Relaxed point defects in Sr3SiO5 (I4/mcm)

Each is one defect in a periodic cell, named by the atoms that it adds and removes. Nearby atoms may have rearranged, and its site needn't be the most stable one. Unless it was free, the lattice is the bulk crystal's, which may come from another functional.

Sr in place of one O atom (O39Si8Sr25, charge -1, atomic moments summing to 0.4 μB), loosely relaxed in r2SCAN:
72
Lattice="-6.8675 -6.8675 0 6.8675 -6.8675 0 0 0 10.8158" pbc="T T T"
Sr -1.246 -11.5 0.029
Sr 1.263 -9.019 0.044
Sr 1.239 -2.23 0.004
Sr 4.733 -8.198 0.091
O 0.016 -6.837 0.104
O -0.045 -0.151 0.285
O 0.782 -11.373 1.515
O 2.763 -7.52 1.515
O -2.508 -6.111 1.614
O -0.983 -9.471 1.655
O -4.221 -7.997 1.727
O 4.114 -5.372 1.708
O 1.083 -4.204 1.712
O -1.15 -2.908 1.684
Sr -3.501 -4.02 2.28
Sr -0.069 -6.894 2.597
Si 3.529 -6.549 2.605
Sr 0.11 -13.536 2.727
Sr -3.282 -10.155 2.749
Si 0.227 -10.199 2.687
Si -3.376 -6.997 2.681
Si -0.021 -3.505 2.694
O 4.702 -7.348 3.405
Sr 2.511 -8.796 3.65
O -4.344 -6.085 3.621
O -0.775 -11.148 3.737
O -2.398 -7.735 3.741
O -0.71 -4.6 3.705
O 0.658 -2.389 3.676
O 2.456 -6.142 3.785
O 3.369 -3.397 5.2
O 3.429 -10.23 5.327
Sr -1.327 -2.089 5.294
Sr 1.263 -11.521 5.371
Sr -1.247 -9.052 5.438
Sr -4.739 -8.112 5.385
Sr -2.184 -5.585 5.426
Sr 4.713 -5.56 5.354
Sr 1.246 -4.67 5.403
O 0.021 -13.704 5.605
O -0.1 -6.736 5.965
Sr 1.931 -7.896 6.131
O -2.722 -7.939 7.141
O -4.163 -5.795 7.076
O -1.165 -4.105 7.099
O 0.96 -2.645 7.076
O -1.193 -11.054 7.164
O 1.036 -9.745 7.195
O 4.368 -7.771 7.158
O 2.817 -5.702 7.172
Sr -3.498 -10.235 7.986
Sr -3.434 -3.449 8.035
Sr 6.763 -6.952 8.115
Si -3.507 -6.879 8.09
Si -0.069 -3.42 8.076
Si -0.071 -10.424 8.157
Si 3.515 -6.803 8.165
Sr -0.165 -6.869 8.374
O 2.335 -7.67 8.895
O -4.617 -7.628 9.02
O 0.698 -4.504 9.026
O 0.621 -11.567 9.076
O -2.492 -6.146 9.144
O -0.8 -2.426 9.145
O -0.713 -9.322 9.171
O 4.444 -6.17 9.317
O -3.478 -10.231 10.421
O -3.502 -3.531 10.605
Sr -4.817 -5.734 10.706
Sr -1.256 -4.726 10.746
Sr -2.188 -8.195 10.802
Sr 2.212 -5.531 10.753

Sr in place of one O atom (O39Si8Sr25, charge -3, atomic moments summing to 0.4 μB), loosely relaxed in r2SCAN:
72
Lattice="-6.8675 -6.8675 0 6.8675 -6.8675 0 0 0 10.8158" pbc="T T T"
Sr 1.255 -9.095 0.006
Sr 2.177 -5.634 0.053
O -3.385 -3.59 0.108
Sr 1.449 -2.255 0.088
Sr -4.709 -5.502 0.161
O 3.386 -3.394 0.188
O -3.913 -7.746 1.55
O 2.544 -7.713 1.637
O -0.82 -2.569 1.628
O -0.813 -9.441 1.666
O 0.74 -4.632 1.823
O 1.443 -10.787 1.951
O -2.259 -5.802 2.032
O 3.999 -5.51 2.085
Si 0.145 -10.252 2.73
Sr -3.291 -10.104 2.682
Si -3.283 -6.856 2.734
Si 3.354 -6.821 2.748
Si 0.059 -3.444 2.695
Sr -3.22 -3.333 2.692
Sr 0.05 -6.958 2.78
Sr 6.72 -6.969 2.895
O 1.181 -2.528 3.453
O -0.715 -11.257 3.699
O 4.341 -7.791 3.654
O -4.331 -6.093 3.726
O 0.757 -9.207 3.843
O -2.481 -7.849 3.76
O 2.329 -6.243 3.884
O -0.89 -4.02 3.894
Sr 1.272 -11.583 5.334
O -0.09 -6.835 5.268
Sr 4.697 -5.588 5.318
O 0.021 -0.065 5.337
Sr -1.207 -9.062 5.433
Sr -4.669 -8.143 5.368
Sr -2.167 -5.635 5.355
Sr 1.205 -4.707 5.357
O 3.407 -10.302 5.536
Sr 2.14 -8.101 5.471
O 3.45 -3.468 5.479
Sr -1.332 -2.15 5.529
O -0.684 -11.359 7.023
O -2.389 -7.61 6.998
O 4.377 -7.445 7.022
O -0.725 -4.616 7.042
O 0.789 -2.551 7.046
O 0.703 -9.22 7.078
O -4.411 -6.062 7.119
O 2.2 -6.12 7.063
Sr 0.001 -0.034 7.843
Sr -0.031 -6.888 8.005
Si 0.002 -10.315 8.088
Si -3.4 -6.92 8.086
Si 3.327 -6.76 8.081
Sr -3.528 -3.597 8.122
Si -0.075 -3.516 8.067
Sr 3.307 -3.404 8.051
O -1.336 -2.832 8.801
O -1.123 -9.586 9.013
O -4.044 -8.101 8.975
O 2.629 -7.881 9.049
O 3.805 -5.509 8.977
O 1.177 -10.844 9.066
O -2.604 -5.947 9.125
O 0.88 -4.201 9.196
O 0.01 -6.927 10.612
Sr 4.497 -8.441 10.664
Sr -2.134 -8.146 10.712
Sr -1.573 -11.524 10.806
Sr 6.688 -6.963 10.805
Sr -1.205 -4.74 10.805

Si in place of one O atom (O39Si9Sr24, charge +2), loosely relaxed in r2SCAN:
72
Lattice="-6.8675 -6.8675 0 6.8675 -6.8675 0 0 0 10.8158" pbc="T T T"
Sr 1.224 -9.081 0.015
Sr -4.754 -5.618 0.015
Sr 2.185 -5.596 0.06
O 3.299 -3.438 0.123
O 3.401 -10.241 0.232
O 4.288 -6.333 1.546
O 0.629 -11.365 1.618
O -1.282 -9.583 1.556
O -2.59 -5.992 1.626
O 0.791 -4.392 1.676
O -4.526 -7.693 1.778
O -0.877 -2.432 1.784
O 2.155 -7.773 2.194
Sr -0.333 -6.606 2.405
Si -0.165 -10.254 2.511
Sr -3.506 -10.164 2.656
Si -3.509 -6.817 2.709
Sr -3.177 -3.551 2.672
Si 0.013 -3.427 2.726
Sr -0.027 -0.027 2.703
Si 3.439 -6.845 2.83
Si 1.325 -8.773 3.413
O -2.594 -7.741 3.702
O -4.256 -5.762 3.694
O 2.842 -5.599 3.653
O -0.936 -4.36 3.703
O 0.987 -2.627 3.748
O -0.804 -10.942 3.848
O 4.301 -7.767 3.845
O 0.553 -7.653 4.402
O -6.82 -6.852 5.229
Sr 1.276 -11.528 5.406
Sr -4.691 -8.107 5.431
Sr 4.754 -5.565 5.427
Sr 1.402 -4.675 5.366
Sr -1.336 -9.056 5.469
Sr -2.248 -5.546 5.464
Sr -1.167 -2.157 5.476
O -3.433 -10.248 5.668
Sr 2.508 -8.248 5.838
O -3.278 -3.487 5.853
O -0.572 -4.703 7.022
O -0.758 -11.344 7.14
O 0.705 -9.212 7.125
O -2.257 -7.507 7.108
O -4.418 -6.08 7.089
O 2.387 -6.081 7.129
O 0.789 -2.489 7.123
O 4.546 -7.539 7.217
Sr -6.793 -6.844 8.014
Si -0.028 -10.279 8.126
Si -3.387 -6.85 8.093
Si 0.014 -3.579 8.062
Si 3.433 -6.803 8.164
Sr 3.368 -3.462 8.213
Sr 0.048 -6.891 8.27
Sr -3.484 -3.514 8.308
O -4.183 -7.936 9.012
O -1.119 -2.842 8.983
O 1.029 -11.03 9.122
O -1.068 -9.506 9.115
O 2.625 -7.872 9.117
O -2.68 -5.83 9.154
O 4.121 -5.755 9.168
O 0.982 -4.307 9.156
O -0.001 -0.047 10.514
Sr 4.757 -8.156 10.697
Sr -1.281 -4.663 10.749
Sr -1.329 -11.585 10.768
Sr -2.296 -8.15 10.752
O -0.037 -6.904 10.756
Sr 1.218 -2.199 10.76

Si in place of one O atom (O39Si9Sr24, charge +4), loosely relaxed in r2SCAN:
72
Lattice="-6.8675 -6.8675 0 6.8675 -6.8675 0 0 0 10.8158" pbc="T T T"
Sr 1.204 -9.102 0.032
O 3.413 -10.277 0.068
O 0.023 -6.896 0.069
O 0.698 -11.462 1.605
O -1.171 -9.611 1.613
O 4.105 -6.175 1.581
O -2.569 -6.002 1.659
O 0.943 -4.326 1.75
O -0.883 -2.503 1.741
O -4.391 -7.832 1.761
O 2.294 -8.012 2.319
Sr -0.245 -6.565 2.445
Sr -3.13 -3.678 2.445
Si -0.11 -10.414 2.534
Si -3.461 -6.896 2.721
Si 0.044 -3.395 2.742
Sr 3.37 -3.392 2.664
Sr 0.054 -0.063 2.665
Si 3.445 -6.857 2.891
Si 1.37 -8.933 3.422
O -2.48 -7.729 3.731
O -4.302 -5.918 3.727
O -0.915 -4.35 3.703
O -0.802 -11.114 3.83
O 4.516 -7.638 3.813
O 2.664 -5.811 3.841
O 0.921 -2.515 3.792
O 2.43 -9.771 4.334
O 0.525 -7.875 4.33
Sr -2.22 -5.654 5.349
Sr -1.098 -2.06 5.446
Sr 1.165 -11.627 5.463
O -3.44 -10.244 5.542
Sr -1.325 -9.138 5.458
Sr -4.642 -8.078 5.497
Sr 4.728 -5.578 5.471
Sr 1.377 -4.528 5.452
O -6.807 -6.876 5.553
Sr 2.357 -7.929 5.836
O -2.257 -7.52 7.046
O -4.082 -5.693 7.043
O -0.944 -4.353 6.952
O -0.881 -11.183 7.15
O 0.945 -9.335 7.126
O 4.354 -7.812 7.216
O 2.506 -5.939 7.223
O 0.892 -2.549 7.162
Si 0.037 -10.261 8.131
Si -3.287 -6.721 8.054
Si -0.073 -3.502 8.068
Si 3.456 -6.854 8.214
Sr 3.431 -3.439 8.163
Sr -0.008 -0.008 8.169
Sr 3.423 -10.301 8.41
Sr -0.004 -6.89 8.418
O -4.281 -7.713 8.886
O 0.977 -11.163 9.116
O -0.87 -9.335 9.125
O 4.391 -5.937 9.134
O 0.779 -4.466 9.076
O -1.018 -2.638 9.084
O 2.535 -7.765 9.211
O -2.459 -5.893 9.184
O 3.359 -3.425 10.715
Sr 1.235 -2.197 10.722
O 0.013 -0.071 10.73
Sr -1.278 -11.577 10.759
Sr -2.262 -8.149 10.79
Sr 4.742 -8.096 10.809
Sr -4.712 -5.693 10.785
Sr 2.201 -5.562 10.798
Sr -1.204 -4.638 10.772

Si in place of one O atom (O39Si9Sr24, charge -2), loosely relaxed in r2SCAN:
72
Lattice="-6.8675 -6.8675 0 6.8675 -6.8675 0 0 0 10.8158" pbc="T T T"
Sr -2.219 -8.203 0.048
O -0.058 -6.874 0.085
Sr -4.763 -5.647 0.053
O -3.441 -3.483 0.087
Sr 1.257 -9.044 0.166
O 2.772 -7.527 1.351
O 0.501 -11.631 1.583
O -1.34 -9.8 1.588
O -2.569 -5.995 1.65
O 0.97 -4.282 1.716
O -0.85 -2.471 1.716
O -4.377 -7.837 1.762
O 4.474 -5.821 1.842
Si -0.179 -10.477 2.58
Sr -0.098 -6.624 2.617
Sr -3.19 -3.528 2.63
Si -3.448 -6.885 2.709
Si 3.461 -6.837 2.662
Si 0.047 -3.39 2.719
Sr 6.759 -6.839 2.783
Sr 3.454 -3.549 2.791
Si 1.22 -9.076 3.362
O 4.383 -7.766 3.662
O -2.479 -7.72 3.712
O -4.31 -5.931 3.704
O 2.534 -5.922 3.669
O -0.907 -4.347 3.658
O -0.969 -11.276 3.817
O 0.898 -2.531 3.798
Sr 1.284 -11.486 5.346
O -3.44 -10.275 5.398
Sr -1.179 -9.014 5.351
Sr -4.663 -8.09 5.428
O -6.851 -6.878 5.405
Sr 4.689 -5.611 5.439
Sr 1.276 -4.696 5.426
Sr -1.263 -2.161 5.421
Sr -2.166 -5.603 5.499
Sr 2.241 -8.051 5.627
O -0.008 -6.774 5.7
O -3.344 -3.444 5.681
O -0.765 -4.182 6.896
O 0.83 -9.488 7.038
O -2.59 -7.847 7.134
O 4.457 -7.675 7.142
O -4.408 -6.018 7.127
O 2.646 -5.83 7.145
O -1.009 -11.308 7.321
O 1.043 -2.405 7.381
Sr -3.388 -10.26 8.065
Si -0.007 -10.315 8.15
Si 3.44 -6.863 8.127
Sr -6.829 -6.828 8.073
Si -3.41 -6.84 8.121
Si -0.003 -3.438 8.108
Sr 3.374 -10.316 8.156
Sr -0.019 -6.935 8.163
O 2.413 -7.875 8.896
O -2.387 -5.819 8.882
O 0.976 -11.171 9.129
O -0.855 -9.325 9.13
O 0.758 -4.493 9.088
O -1.04 -2.661 9.094
O -4.21 -7.63 9.286
O 4.237 -6.083 9.284
O 3.331 -3.438 10.55
O 0.001 -0.104 10.568
Sr -1.305 -11.606 10.728
Sr 4.719 -8.127 10.78
Sr 2.175 -5.583 10.775
Sr -1.269 -4.695 10.758
Sr 1.247 -2.191 10.768

Si in place of one O atom (O39Si9Sr24, charge +3, atomic moments summing to 0.3 μB), loosely relaxed in r2SCAN:
72
Lattice="-6.8675 -6.8675 0 6.8675 -6.8675 0 0 0 10.8158" pbc="T T T"
O 3.407 -10.296 0.007
Sr 1.218 -9.088 0.013
Sr -2.235 -8.169 0.021
Sr 4.716 -8.083 0.081
O 0.043 -6.888 0.133
O 0.003 -0.102 0.101
O 0.701 -11.523 1.556
O -2.548 -6.013 1.646
O 3.961 -6.014 1.562
O -1.08 -9.605 1.65
O -0.915 -2.616 1.702
O -4.303 -7.896 1.785
O 1.009 -4.322 1.787
O 2.437 -8.08 2.276
Sr -3.1 -3.746 2.435
Si -0.004 -10.452 2.528
Sr -0.198 -6.576 2.507
Sr -6.736 -6.922 2.651
Si -3.418 -6.901 2.73
Si 0.043 -3.418 2.743
Sr 3.391 -3.426 2.712
Si 3.464 -6.829 2.869
Si 1.555 -9.022 3.395
O 4.704 -7.493 3.645
O -4.318 -5.931 3.695
O -0.898 -4.373 3.718
O -0.698 -11.114 3.842
O -2.421 -7.669 3.758
O 0.86 -2.464 3.773
O 2.608 -5.945 3.916
O 0.534 -8.079 4.179
O 2.642 -9.68 4.414
O -3.431 -10.229 5.299
Sr -1.314 -9.1 5.437
Sr -1.21 -2.015 5.385
Sr 1.22 -11.603 5.481
Sr -4.669 -8.065 5.461
Sr -2.132 -5.657 5.46
Sr 4.74 -5.571 5.456
Sr 1.355 -4.501 5.479
O -6.803 -6.845 5.659
Sr 2.073 -7.767 5.921
O -1.24 -4.039 7.014
O 1.026 -9.514 7.136
O 4.248 -7.867 7.138
O -2.532 -7.744 7.108
O -4.068 -5.667 7.082
O 0.928 -2.604 7.139
O -1.02 -11.099 7.171
O 2.747 -5.742 7.253
Si 0.014 -10.31 8.146
Sr -3.406 -10.205 8.052
Si -3.396 -6.766 8.097
Si -0.146 -3.412 8.067
Si 3.511 -6.845 8.194
Sr -0.029 -0.044 8.223
Sr 3.416 -10.242 8.31
Sr -0.099 -6.919 8.458
O -4.468 -7.615 8.982
O 0.606 -4.523 9.001
O 0.859 -11.298 9.128
O 2.448 -7.688 9.122
O -0.786 -9.296 9.15
O 4.541 -6.149 9.204
O -2.435 -6.024 9.185
O -0.917 -2.463 9.153
O 3.375 -3.411 10.549
Sr 2.164 -5.522 10.703
Sr -1.231 -4.652 10.746
Sr -1.291 -11.593 10.779
Sr -4.716 -5.706 10.775
Sr 1.226 -2.194 10.76

Si in place of one O atom (O39Si9Sr24, charge +1, atomic moments summing to 0.5 μB), loosely relaxed in r2SCAN:
72
Lattice="-6.8675 -6.8675 0 6.8675 -6.8675 0 0 0 10.8158" pbc="T T T"
Sr 2.201 -5.592 0.025
Sr 1.242 -9.045 0.127
Sr -4.758 -5.609 0.061
O 3.32 -3.42 0.121
O 3.404 -10.278 0.245
O -1.195 -9.527 1.492
O 4.503 -6.151 1.638
O -2.5 -6.042 1.649
O 0.613 -11.396 1.724
O 0.803 -4.384 1.651
O -4.522 -7.643 1.768
O 2.341 -7.494 1.763
O -0.864 -2.436 1.792
Sr -0.163 -6.648 2.375
Si -0.291 -10.326 2.579
Sr -3.472 -10.225 2.648
Sr 6.796 -6.872 2.679
Si -3.463 -6.833 2.716
Si 3.46 -6.789 2.734
Sr -3.197 -3.478 2.7
Si 0.031 -3.438 2.721
O -1.192 -11.084 3.708
Si 1.14 -8.998 3.651
O -2.626 -7.825 3.713
O -4.17 -5.754 3.713
O 2.801 -5.636 3.671
O -0.911 -4.362 3.709
O 1.019 -2.651 3.74
O 4.262 -7.791 3.762
O 0.504 -7.638 4.472
O -6.831 -6.857 5.201
Sr 1.286 -11.58 5.426
Sr -4.687 -8.124 5.421
Sr 4.708 -5.592 5.435
Sr 1.39 -4.694 5.37
Sr -1.171 -2.15 5.44
Sr -1.348 -9.122 5.47
Sr -2.219 -5.556 5.453
O 3.398 -3.4 5.737
Sr 2.538 -8.218 5.799
O -3.258 -3.487 5.852
O -0.571 -4.695 7.041
O -0.712 -11.335 7.104
O -2.268 -7.503 7.098
O -4.439 -6.09 7.092
O 0.736 -2.449 7.116
O 0.765 -9.206 7.174
O 4.549 -7.546 7.202
O 2.382 -6.098 7.156
Sr -6.806 -6.856 8.028
Si -0.021 -10.272 8.132
Si -3.398 -6.849 8.092
Si -0.012 -3.546 8.07
Sr 0.056 -6.911 8.247
Si 3.45 -6.82 8.172
Sr 3.359 -3.455 8.24
Sr 3.352 -10.352 8.321
O -4.187 -7.941 9.009
O -1.15 -2.826 9
O -1.114 -9.508 9.063
O 2.666 -7.885 9.139
O 0.989 -11.031 9.173
O -2.708 -5.821 9.153
O 4.159 -5.759 9.151
O 0.988 -4.244 9.155
O -0.004 -0.055 10.509
Sr -2.285 -8.129 10.743
O -0.049 -6.884 10.683
Sr -1.291 -11.561 10.752
Sr 4.709 -8.12 10.788
Sr -1.286 -4.664 10.757
Sr 1.223 -2.185 10.787

Si in place of one O atom (O39Si9Sr24, charge -1, atomic moments summing to 0.4 μB), loosely relaxed in r2SCAN:
72
Lattice="-6.8675 -6.8675 0 6.8675 -6.8675 0 0 0 10.8158" pbc="T T T"
Sr -2.222 -8.186 0.02
Sr -4.749 -5.652 0.023
Sr 1.247 -9.055 0.074
O -0.04 -6.883 0.111
O -3.449 -3.468 0.109
O 2.679 -7.616 1.511
O 0.514 -11.619 1.552
O -1.328 -9.784 1.558
O -2.559 -5.988 1.646
O 0.968 -4.288 1.725
O -0.855 -2.474 1.725
O -4.377 -7.834 1.757
O 4.443 -5.853 1.797
Si -0.194 -10.491 2.517
Sr -0.112 -6.598 2.645
Sr -3.163 -3.546 2.649
Si -3.444 -6.88 2.698
Sr 6.804 -6.876 2.748
Si 3.475 -6.824 2.702
Si 0.048 -3.388 2.723
Sr 3.421 -3.5 2.753
Si 1.224 -9.077 3.345
O -2.472 -7.719 3.696
O 4.397 -7.746 3.694
O -4.309 -5.92 3.685
O 2.557 -5.907 3.703
O -0.904 -4.343 3.664
O -0.902 -11.207 3.828
O 0.908 -2.525 3.79
Sr 1.299 -11.519 5.358
O -3.428 -10.269 5.378
Sr -1.215 -9 5.358
Sr -4.662 -8.093 5.431
O -6.84 -6.864 5.385
Sr 4.704 -5.599 5.448
Sr 1.277 -4.683 5.441
Sr -1.251 -2.158 5.436
Sr -2.165 -5.603 5.486
Sr 2.271 -8.024 5.675
O 0.002 -6.785 5.667
O -3.353 -3.436 5.652
O -0.795 -4.217 6.937
O 0.808 -9.501 6.981
O -2.577 -7.836 7.125
O -4.399 -6.01 7.118
O 4.456 -7.677 7.157
O 2.641 -5.834 7.16
O -1.02 -11.32 7.344
O 1.019 -2.426 7.346
Sr -3.414 -10.264 8.068
Si -0.004 -10.31 8.129
Sr -6.834 -6.854 8.075
Si 3.434 -6.869 8.141
Si -3.415 -6.846 8.114
Sr -3.457 -3.46 8.146
Si -0.009 -3.443 8.118
Sr -0.031 -6.896 8.157
O 2.401 -7.89 8.897
O -2.411 -5.841 8.922
O 0.995 -11.145 9.113
O -0.835 -9.307 9.115
O 0.775 -4.477 9.107
O -1.031 -2.649 9.11
O -4.234 -7.658 9.253
O 4.217 -6.101 9.312
O 3.336 -3.447 10.57
O -0.009 -0.099 10.584
Sr -1.306 -11.604 10.693
Sr 4.703 -8.13 10.815
Sr 2.172 -5.601 10.808
Sr -1.264 -4.696 10.76
Sr 1.243 -2.193 10.765

Si in place of one Sr atom (O40Si9Sr23, charge +2), loosely relaxed in r2SCAN:
72
Lattice="-6.8675 -6.8675 0 6.8675 -6.8675 0 0 0 10.8158" pbc="T T T"
O -0.056 -6.775 0.003
Sr 1.413 -2.238 0.061
Sr 4.7 -8.149 0.212
Sr -4.683 -5.538 0.175
Sr -1.245 -11.613 0.253
O -6.742 -6.985 1.471
O -0.935 -9.288 1.605
O -3.788 -8.068 1.559
O 2.427 -7.747 1.591
O 1.054 -4.219 1.675
O -1.193 -2.903 1.723
O 1.05 -10.905 1.796
O 4.074 -5.805 1.798
O -2.671 -5.706 1.865
Sr 3.338 -10.136 2.631
Si -3.347 -6.956 2.636
Sr 0.032 -6.802 2.628
Si 0.025 -3.415 2.637
Sr -3.335 -10.332 2.66
Si -0.011 -10.065 2.707
Si 3.235 -6.864 2.711
Si -6.316 -7.239 3.004
O 0.823 -2.052 3.245
O -4.805 -6.517 3.345
O -0.963 -10.926 3.702
O 0.782 -9.07 3.735
O 4.083 -7.858 3.676
O 2.275 -6.059 3.762
O -2.448 -7.498 3.874
O -0.466 -4.268 3.925
O 6.738 -6.867 4.438
Sr 4.669 -5.589 5.143
O -3.446 -3.592 5.095
Sr 1.251 -11.552 5.207
O 3.378 -3.415 5.209
Sr -1.348 -2.208 5.257
Sr -4.58 -8.197 5.426
Sr -1.23 -9.019 5.503
Sr 2.17 -8.137 5.503
Sr -2.069 -5.57 5.514
Sr 1.314 -4.758 5.618
O 0.014 -6.876 5.85
O -0.882 -11.387 7.026
O -4.488 -6.048 6.957
O 0.746 -2.316 6.982
O 1.17 -9.827 7.109
O 4.444 -7.908 7.114
O 2.949 -5.815 7.121
O -1.106 -4.079 7.239
O -2.83 -8.002 7.279
Si 0.058 -10.526 8.077
Sr -3.267 -10.428 8.088
Si -3.654 -6.868 8.121
Si 3.616 -6.913 8.124
Sr 6.835 -6.891 8.069
Sr -3.427 -3.441 8.115
Si -0.011 -3.24 8.114
Sr -0.003 -6.815 8.258
O -0.769 -9.38 8.894
O 0.98 -4.283 8.897
O 2.451 -7.68 8.974
O -2.624 -5.949 8.999
O 0.67 -11.512 9.245
O -4.683 -7.496 9.234
O 4.617 -6.246 9.258
O -0.662 -2.3 9.299
O -3.329 -10.374 10.56
O 3.392 -10.251 10.613
Sr -2.123 -8.168 10.591
Sr 1.218 -9.026 10.718
Sr 2.199 -5.625 10.743
Sr -1.312 -4.655 10.75

Si in place of one Sr atom (O40Si9Sr23, charge +1, atomic moments summing to 0.3 μB), loosely relaxed in r2SCAN:
72
Lattice="-6.8675 -6.8675 0 6.8675 -6.8675 0 0 0 10.8158" pbc="T T T"
Sr 1.356 -2.183 0.033
O -0.066 -6.773 0.058
Sr -4.733 -5.582 0.148
Sr -1.21 -11.666 0.214
Sr 4.792 -8.095 0.193
O -3.845 -8.024 1.545
O -0.958 -9.331 1.613
O 2.477 -7.748 1.58
O 1.093 -4.16 1.691
O -1.164 -2.876 1.716
O 0.047 -0.091 1.668
O 1.062 -10.91 1.768
O 4.077 -5.774 1.784
O -2.719 -5.674 1.907
Sr -3.325 -10.306 2.628
Sr 3.348 -10.111 2.593
Si -3.376 -6.949 2.649
Sr 0.036 -6.812 2.638
Si 0.032 -3.399 2.649
Si 0.002 -10.09 2.695
Si 3.261 -6.846 2.699
Si -6.336 -7.243 3.151
O 0.804 -2.064 3.35
O -4.8 -6.539 3.439
O -0.919 -10.954 3.716
O 0.799 -9.069 3.692
O 4.114 -7.822 3.683
O 2.273 -6.053 3.73
O -2.439 -7.538 3.834
O -0.494 -4.29 3.895
O 6.764 -6.883 4.609
O -3.452 -3.58 5.058
Sr 1.26 -11.554 5.236
Sr 4.679 -5.584 5.161
O 3.388 -3.416 5.194
Sr -1.357 -2.217 5.3
Sr -1.211 -9.027 5.474
Sr -4.572 -8.204 5.478
Sr 2.175 -8.116 5.471
Sr -2.089 -5.582 5.454
Sr 1.299 -4.75 5.574
O 0.009 -6.869 5.793
O 1.128 -9.757 7.029
O -4.381 -5.998 6.971
O 2.914 -5.853 7.025
O 0.771 -2.385 7.007
O -0.916 -11.333 7.062
O -2.733 -7.976 7.215
O 4.382 -7.968 7.168
O -1.106 -4.136 7.174
Si 0.067 -10.455 8.054
Si -3.56 -6.874 8.099
Si 3.531 -6.916 8.098
Sr 3.586 -3.591 8.1
Sr -3.45 -3.468 8.124
Si -0.024 -3.328 8.094
Sr 6.83 -6.886 8.192
Sr -0.043 -6.817 8.222
O -0.752 -9.33 8.905
O 2.343 -7.655 8.938
O 0.969 -4.38 8.861
O -2.55 -5.974 9.015
O 0.79 -11.393 9.181
O -4.561 -7.582 9.172
O 4.468 -6.165 9.217
O -0.72 -2.446 9.282
O -3.344 -10.359 10.562
O 3.398 -10.249 10.621
Sr -2.132 -8.181 10.612
Sr 1.235 -9.022 10.715
Sr 2.191 -5.613 10.742
Sr -1.335 -4.653 10.776
